Relaxed crystal structures

KNbO2 (P63/mmc), relaxed in r2SCAN+rVV10:
{"group": "P6_3/mmc", "cell": {"a": 3.001, "c": 12.826}, "sites": [["K", "2a", 0, 0, 0], ["Nb", "2d", "1/3", "2/3", 0.75], ["O", "4f", "1/3", "2/3", 0.1501]]}

KNbO2 (Cm), relaxed in r2SCAN+rVV10:
{"group": "Cm", "cell": {"a": 5.353, "b": 9.274, "c": 6.542, "beta": 105.85}, "sites": [["Nb", "2a", 0.968, 0, 0], ["Nb", "4b", 0.5363, 0.1441, 0.0007], ["O", "2a", 0.7598, 0, 0.234], ["O", "4b", 0.738, 0.3331, 0.1742], ["O", "2a", 0.2778, 0, 0.8048], ["O", "4b", 0.7837, 0.1672, 0.8043], ["K", "2a", 0.4947, 0, 0.4888], ["K", "4b", 0.5189, 0.3274, 0.5016]]}

NbO2I (Pnma), relaxed in r2SCAN+rVV10:
{"group": "Pnma", "cell": {"a": 21.992, "b": 3.879, "c": 3.972}, "sites": [["Nb", "4c", 0.0584, 0.25, 0.0761], ["O", "4c", 0.0388, 0.75, 1.0093], ["O", "4c", 0.0577, 0.25, 0.5224], ["I", "4c", 0.1791, 0.25, 0.0076]]}

NbOBr2 (P-1), relaxed in r2SCAN+rVV10:
{"group": "P-1", "cell": {"a": 7.235, "b": 3.868, "c": 7.017, "alpha": 89.15, "beta": 104.64, "gamma": 74.75}, "sites": [["Nb", "2i", 0.0007, 0.0296, 0.2861], ["O", "2i", 0.0023, 0.5012, 0.2808], ["Br", "2i", 0.2639, 0.8689, 0.0686], ["Br", "2i", 0.3117, 0.8435, 0.5842]]}

NbOCl2 (C2/m), relaxed in r2SCAN+rVV10:
{"group": "C2/m", "cell": {"a": 12.938, "b": 3.83, "c": 6.707, "beta": 105.64}, "sites": [["Nb", "4i", 0.0001, 0, 0.2813], ["O", "4i", 0.0024, 0.5, 0.2715], ["Cl", "4i", 0.1353, 0, 0.0686], ["Cl", "4i", 0.1562, 0, 0.5829]]}
